Relaxed structures: P63/mmc Ti(0001) on R-3c InF3(0001)

6 cells of Ti(0001) on 2 of InF3(0001), with [1-100] along [11-20]; the film is strained by +0.1% and +0.1% in the plane and +0.0% along its normal. The learned potential PET-MAD placed the film on the substrate, for up to three pairs of terminations. DFT then relaxed up to 6 Å on each side of the interface, with the rest of the substrate held and the rest of the film rigid, and the same atoms of each slab alone.

The interface (F48In16Ti30), relaxed in r2SCAN+rVV10:
94
Lattice="-2.5413 4.4017 0 -7.6241 -4.4017 0 0 0 43.2" pbc="T T F"
F -7.574 -0.059 6.948
F -2.084 1.088 7.049
F -2.796 3.577 7.054
F -6.876 -2.542 7.207
F -5.333 1.786 7.187
F -4.351 -0.766 7.363
In -8.661 -1.655 7.799
In -2.245 -0.776 7.897
In -4.901 -2.673 7.954
F -8.604 -0.085 9.3
F -3.448 3.019 9.447
F -5.869 -1.537 9.488
F -0.878 1.467 9.459
F -3.274 -0.027 9.593
F -6.116 1.396 9.565
In -5.061 -0.015 10.672
In -0.014 0.021 10.717
F -6.756 -2.97 11.919
F -4.277 -1.467 11.919
F -6.756 0.036 11.919
F -1.673 0.036 11.919
F -4.215 1.431 11.919
F -1.736 2.934 11.919
In -5.083 -2.934 13.154
In -2.541 1.467 13.154
F -5.951 -1.503 14.389
F -8.43 0 14.389
F -3.347 0 14.389
F -5.951 1.503 14.389
F -0.868 1.503 14.389
F -3.409 2.898 14.389
In -7.624 -1.467 15.624
In -2.541 -1.467 15.624
F -6.819 -2.934 16.86
F -9.297 -1.431 16.86
F -4.215 -1.431 16.86
F -6.756 -0.036 16.86
F -1.673 -0.036 16.86
F -4.277 1.467 16.86
In -5.083 0 18.095
In 0 0 18.095
F -5.888 -1.467 19.33
F -8.492 0.036 19.33
F -3.409 0.036 19.33
F -5.951 1.431 19.33
F -0.868 1.431 19.33
F -3.347 2.934 19.33
In -7.627 1.444 20.513
In -2.544 1.517 20.613
F -4.319 -1.446 21.664
F -6.715 -0.004 21.661
F -6.678 -3.086 21.831
F -1.792 0.033 21.836
F -9.09 -1.635 21.956
F -4.093 1.758 22.036
In -7.289 -1.479 23.051
In -2.832 -1.304 23.128
F -5.805 1.169 24.122
In -5.085 -0.672 24.83
F -7.816 -2.041 26.348
F -7.769 0.847 26.318
F -2.641 0.96 26.349
F -2.668 3.847 26.334
F -5.102 2.365 26.372
Ti -4.343 -2.043 27.515
Ti -6.887 -0.573 27.534
Ti -6.898 -3.482 27.563
Ti -1.816 -0.546 27.58
Ti -4.341 0.89 27.572
Ti -1.821 2.389 27.602
Ti -6.042 -2.006 29.756
Ti -3.522 -0.572 29.77
Ti -8.573 -0.543 29.769
Ti -6.067 0.921 29.757
Ti -0.957 0.902 29.78
Ti -3.522 2.367 29.781
Ti -6.892 -3.513 32.118
Ti -4.35 -2.046 32.118
Ti -6.892 -0.578 32.118
Ti -1.809 -0.578 32.118
Ti -4.35 0.889 32.118
Ti -1.809 2.356 32.118
Ti -6.046 -2.05 34.474
Ti -8.587 -0.583 34.474
Ti -3.504 -0.583 34.474
Ti -6.046 0.884 34.474
Ti -0.963 0.884 34.474
Ti -3.504 2.352 34.474
Ti -6.895 -3.518 36.644
Ti -4.354 -2.051 36.644
Ti -6.895 -0.584 36.644
Ti -1.812 -0.584 36.644
Ti -4.354 0.883 36.644
Ti -1.812 2.351 36.644

The strained slab of P63/mmc Ti(0001) alone (Ti30), relaxed in r2SCAN+rVV10:
30
Lattice="-2.5413 4.4017 0 -7.6241 -4.4017 0 0 0 22.4" pbc="T T F"
Ti -7.658 -2.88 6.707
Ti -5.117 -1.413 6.707
Ti -7.658 0.057 6.706
Ti -2.576 0.053 6.704
Ti -5.117 1.526 6.707
Ti -2.577 2.991 6.71
Ti -6.809 -1.417 8.854
Ti -9.347 0.051 8.855
Ti -4.266 0.051 8.853
Ti -6.807 1.516 8.854
Ti -1.725 1.515 8.853
Ti -4.267 2.985 8.857
Ti -7.648 -2.895 11.203
Ti -5.107 -1.428 11.203
Ti -7.648 0.039 11.203
Ti -2.566 0.039 11.203
Ti -5.107 1.507 11.203
Ti -2.566 2.974 11.203
Ti -6.802 -1.432 13.558
Ti -9.344 0.035 13.558
Ti -4.261 0.035 13.558
Ti -6.802 1.502 13.558
Ti -1.719 1.502 13.558
Ti -4.261 2.969 13.558
Ti -7.652 -2.901 15.728
Ti -5.11 -1.433 15.728
Ti -7.652 0.034 15.728
Ti -2.569 0.034 15.728
Ti -5.11 1.501 15.728
Ti -2.569 2.968 15.728
